Relaxed structures: Pd(111) on Na2O(111) (antifluorite structure)

The metal film is strained to fit the substrate, and the learned potential PET-MAD placed it. DFT then relaxed the substrate's upper half and the film's two nearest planes, with the rest of the film rigid.

The substrate's slab alone (42 Na and 21 O atoms), relaxed in r2SCAN+rVV10:
63
Lattice="-9.6836 3.3545 0 -7.7469 -6.709 0 0 0 28.4645" pbc="T T F"
Na -11.622 -4.474 5.5
Na -7.748 -4.474 5.5
Na -13.558 -1.12 5.5
Na -9.685 -1.12 5.5
Na -5.812 -1.12 5.5
Na -1.938 -1.12 5.5
Na -7.748 2.235 5.5
O -9.685 -5.593 6.307
O -15.495 -2.238 6.307
O -11.622 -2.238 6.307
O -7.748 -2.238 6.307
O -3.875 -2.238 6.307
O -9.685 1.116 6.307
O -5.812 1.116 6.307
Na -13.558 -3.356 7.095
Na -9.685 -3.356 7.095
Na -5.812 -3.356 7.095
Na -11.622 -0.002 7.095
Na -7.748 -0.002 7.095
Na -3.875 -0.002 7.095
Na -0.002 -0.002 7.095
Na -9.684 -5.591 8.681
Na -15.494 -2.237 8.681
Na -11.62 -2.237 8.681
Na -7.747 -2.237 8.681
Na -3.874 -2.237 8.681
Na -9.684 1.118 8.681
Na -5.81 1.118 8.681
O -13.557 -3.355 9.472
O -9.684 -3.355 9.472
O -5.81 -3.355 9.472
O -11.62 0 9.472
O -7.747 0 9.472
O -3.873 0 9.472
O 0 0 9.472
Na -11.621 -4.473 10.263
Na -7.747 -4.473 10.263
Na -13.557 -1.119 10.263
Na -9.684 -1.119 10.263
Na -5.811 -1.119 10.263
Na -1.937 -1.119 10.263
Na -7.747 2.236 10.263
Na -13.559 -3.356 11.848
Na -9.685 -3.356 11.848
Na -5.812 -3.356 11.848
Na -11.622 -0.001 11.848
Na -7.748 -0.001 11.848
Na -3.875 -0.001 11.848
Na -0.002 -0.001 11.848
O -11.622 -4.475 12.636
O -7.749 -4.475 12.636
O -13.559 -1.12 12.636
O -9.685 -1.12 12.636
O -5.812 -1.12 12.636
O -1.938 -1.12 12.636
O -7.749 2.234 12.636
Na -9.687 -5.593 13.443
Na -15.497 -2.238 13.443
Na -11.623 -2.238 13.443
Na -7.75 -2.238 13.443
Na -3.876 -2.238 13.443
Na -9.687 1.116 13.443
Na -5.813 1.116 13.443

The strained film alone (52 Pd atoms), relaxed in r2SCAN+rVV10:
52
Lattice="-9.6836 3.3545 0 -7.7469 -6.709 0 0 0 28.4645" pbc="T T F"
Pd -7.532 -4.579 15.833
Pd -10.363 -4.321 15.833
Pd -13.193 -4.063 15.833
Pd -16.024 -3.805 15.833
Pd -3.063 -2.515 15.833
Pd -5.893 -2.257 15.833
Pd -8.724 -1.999 15.833
Pd -11.554 -1.741 15.833
Pd -14.385 -1.483 15.833
Pd -1.424 -0.193 15.833
Pd -4.254 0.065 15.833
Pd -7.085 0.323 15.833
Pd -9.916 0.581 15.833
Pd -9.023 -5.268 18.024
Pd -11.854 -5.01 18.024
Pd -4.554 -3.203 18.024
Pd -7.384 -2.945 18.024
Pd -10.215 -2.687 18.024
Pd -13.045 -2.429 18.024
Pd -15.876 -2.171 18.024
Pd -2.915 -0.881 18.024
Pd -5.745 -0.623 18.024
Pd -8.576 -0.365 18.024
Pd -11.407 -0.107 18.024
Pd -6.937 1.957 18.024
Pd -9.768 2.215 18.024
Pd -7.682 -6.214 20.182
Pd -6.043 -3.892 20.182
Pd -8.873 -3.634 20.182
Pd -11.704 -3.375 20.182
Pd -14.535 -3.118 20.182
Pd -4.404 -1.569 20.182
Pd -7.235 -1.311 20.182
Pd -10.065 -1.053 20.182
Pd -12.896 -0.795 20.182
Pd -2.765 0.753 20.182
Pd -5.596 1.011 20.182
Pd -8.427 1.269 20.182
Pd -11.257 1.527 20.182
Pd -7.533 -4.58 22.428
Pd -10.363 -4.322 22.428
Pd -13.194 -4.064 22.428
Pd -16.024 -3.806 22.428
Pd -3.063 -2.515 22.428
Pd -5.894 -2.257 22.428
Pd -8.724 -1.999 22.428
Pd -11.555 -1.741 22.428
Pd -14.386 -1.483 22.428
Pd -1.424 -0.193 22.428
Pd -4.255 0.065 22.428
Pd -7.086 0.323 22.428
Pd -9.916 0.581 22.428
